Relaxed structures: P63/mmc Hf(10-10) on Im-3m Ra(100)

5 cells of Hf(10-10) on 3 of Ra(100), with [0001] along [001]; the film is strained by +3.5% and −2.0% in the plane and +0.1% along its normal. The learned potential PET-MAD placed the film on the substrate, for up to three pairs of terminations. DFT then relaxed up to 6 Å on each side of the interface, with the rest of the substrate held and the rest of the film rigid, and the same atoms of each slab alone.

The interface (Hf50Ra15), relaxed in r2SCAN+rVV10:
65
Lattice="5.1969 0 0 0 15.5908 0 0 0 38.4" pbc="T T F"
Ra 0.006 0.021 7.002
Ra 0.006 5.217 7.002
Ra 0.006 10.414 7.002
Ra 2.596 2.612 9.94
Ra 2.596 7.809 9.94
Ra 2.596 13.006 9.94
Ra 0 0 12.643
Ra 0 5.197 12.643
Ra 0 10.394 12.643
Ra 2.599 7.793 15.224
Ra 2.598 12.987 15.205
Ra 2.598 2.584 15.362
Ra 0 10.39 17.254
Ra 0 5.29 17.38
Ra 5.196 15.496 17.376
Hf 2.598 7.166 19.63
Hf 2.598 13.39 19.607
Hf 2.597 0.922 19.721
Hf 2.599 4.031 19.688
Hf 2.599 10.276 19.737
Hf 0 2.483 20.502
Hf 0 8.699 20.541
Hf 0 11.852 20.565
Hf 0 5.596 20.709
Hf 0.001 14.946 20.697
Hf 2.598 2.489 22.285
Hf 2.598 8.697 22.297
Hf 2.598 11.859 22.302
Hf 2.598 5.602 22.358
Hf 2.599 14.944 22.357
Hf 0 0.937 23.284
Hf 5.196 4.028 23.296
Hf 5.196 7.166 23.308
Hf 5.196 10.275 23.257
Hf 0 13.389 23.315
Hf 2.598 0.922 25.099
Hf 2.598 4.04 25.099
Hf 2.598 7.158 25.099
Hf 2.598 10.276 25.099
Hf 2.598 13.395 25.099
Hf 5.196 2.483 26.051
Hf 5.196 5.601 26.051
Hf 5.196 8.719 26.051
Hf 5.196 11.837 26.051
Hf 5.196 14.955 26.051
Hf 2.592 2.481 27.855
Hf 2.592 5.599 27.855
Hf 2.592 8.717 27.855
Hf 2.592 11.836 27.855
Hf 2.592 14.954 27.855
Hf 0.001 0.924 28.818
Hf 0.001 4.042 28.818
Hf 0.001 7.16 28.818
Hf 0.001 10.278 28.818
Hf 0.001 13.397 28.818
Hf 2.598 0.918 30.574
Hf 2.598 4.036 30.574
Hf 2.598 7.154 30.574
Hf 2.598 10.272 30.574
Hf 2.598 13.39 30.574
Hf 5.194 2.479 31.46
Hf 5.194 5.597 31.46
Hf 5.194 8.715 31.46
Hf 5.194 11.833 31.46
Hf 5.194 14.951 31.46

The strained slab of P63/mmc Hf(10-10) alone (Hf50), relaxed in r2SCAN+rVV10:
50
Lattice="5.1969 0 0 0 15.5908 0 0 0 25.6" pbc="T T F"
Hf 2.592 0.919 6.945
Hf 2.593 4.034 6.944
Hf 2.592 7.156 6.944
Hf 2.593 10.271 6.946
Hf 2.592 13.39 6.943
Hf 5.195 2.477 7.823
Hf 0 5.595 7.824
Hf 5.196 8.713 7.823
Hf 5.195 11.832 7.824
Hf 0 14.949 7.824
Hf 2.596 2.477 9.552
Hf 2.598 5.595 9.551
Hf 2.597 8.713 9.552
Hf 2.596 11.831 9.551
Hf 2.598 14.949 9.551
Hf 5.195 0.918 10.522
Hf 5.195 4.036 10.522
Hf 5.195 7.154 10.523
Hf 5.195 10.273 10.521
Hf 5.195 13.391 10.523
Hf 2.599 0.917 12.329
Hf 2.599 4.035 12.329
Hf 2.599 7.153 12.329
Hf 2.599 10.271 12.329
Hf 2.599 13.389 12.329
Hf 0 2.478 13.281
Hf 0 5.596 13.281
Hf 0 8.714 13.281
Hf 0 11.832 13.281
Hf 0 14.95 13.281
Hf 2.593 2.476 15.085
Hf 2.593 5.594 15.085
Hf 2.593 8.712 15.085
Hf 2.593 11.831 15.085
Hf 2.593 14.949 15.085
Hf 0.001 0.919 16.049
Hf 0.001 4.037 16.049
Hf 0.001 7.155 16.049
Hf 0.001 10.273 16.049
Hf 0.001 13.392 16.049
Hf 2.598 0.913 17.805
Hf 2.598 4.031 17.805
Hf 2.598 7.149 17.805
Hf 2.598 10.267 17.805
Hf 2.598 13.385 17.805
Hf 5.194 2.474 18.691
Hf 5.194 5.592 18.691
Hf 5.194 8.71 18.691
Hf 5.194 11.828 18.691
Hf 5.194 14.946 18.691
